Mo4Ni (Fmmm)

This crystal was built from Nb4Ni (Fmmm; itself a constructed crystal) by replacing Nb by Mo.

We optimised the atoms and lattice with plane-wave r2SCAN in VASP, keeping the symmetry. For comparison we relaxed it with the machine-learned potential SevenNet-0 and SOGGA (VASP).

Computing times, on virtual CPUs of a shared Intel Xeon server
Method | k-points | One run
r2SCAN (VASP) | 15×15×15 | 3.7 min on 16 CPUs
SOGGA (VASP) | 15×15×15 | 3 min on 6 CPUs
SevenNet-0 | n/a | under 1 s on 1 CPU
One run is the wall time to compute the 5-atom cell from scratch, at fixed geometry with those k-points, plus any analysis of its bands, orbitals and charges, which differs between methods.

The properties listed below are for a state with no moment on Ni. SOGGA is a GGA for solids, which keeps the gradient expansion to second order. The density of states is a broadened average over interpolated bands, and can be 20% or more from the value at the Fermi level itself.

Property | Method and value
Formation energy (eV/atom) | r2SCAN gives 0.054, SevenNet-0 gives −0.033, SOGGA gives 0.037
Volume per atom (Å³) | r2SCAN gives 14.68, SevenNet-0 gives 15.02, SOGGA gives 14.28
Bulk modulus (GPa) | SevenNet-0 gives 235
Density of states at E_F (states/eV per atom) | r2SCAN gives 0.68, SOGGA gives 0.71

It has no band gap in r2SCAN, and the states at the Fermi level are mainly Mo d and Ni d.

At 0 K, SevenNet-0 finds no imaginary vibration in a supercell of 80 atoms. In r2SCAN it is unstable against its elements.

The crystal is orthorhombic (Fmmm). Its primitive cell in POSCAR format:
Mo4Ni
1.0
1.6015 2.1456 0
-1.6015 2.1456 0
1.6015 0 10.6786
Ni Mo
1 4
Direct
0 0 0
0.8031 0.1969 0.3938
0.1969 0.8031 0.6062
0.5918 0.4082 0.8164
0.4082 0.5918 0.1836